Relaxed structures from a DFT study of gaseous HfHF; name: fluorohydridohafnium

They can include metastable forms and fragments. An ion may have rearranged or come apart. Learned potentials proposed many of the starting structures.

The neutral form of HfHF (1 F, 1 H and 1 Hf atoms, singlet), relaxed in ωB97X-D3(BJ):
3
pbc="F F F"
Hf -0.372 0.347 -0.32
H -0.759 -1.456 -0.215
F 1.131 1.109 0.535

The cation of HfHF (1 F, 1 H and 1 Hf atoms, charge +1, doublet), relaxed in ωB97X-D3(BJ):
3
pbc="F F F"
Hf -0.433 0.46 -0.409
H -0.626 -1.299 -0.161
F 1.059 0.839 0.57

The anion of HfHF (1 F, 1 H and 1 Hf atoms, charge -1, doublet), relaxed in ωB97X-D3(BJ):
3
pbc="F F F"
Hf -0.294 0.346 -0.27
H -0.946 -1.494 -0.361
F 1.24 1.148 0.631
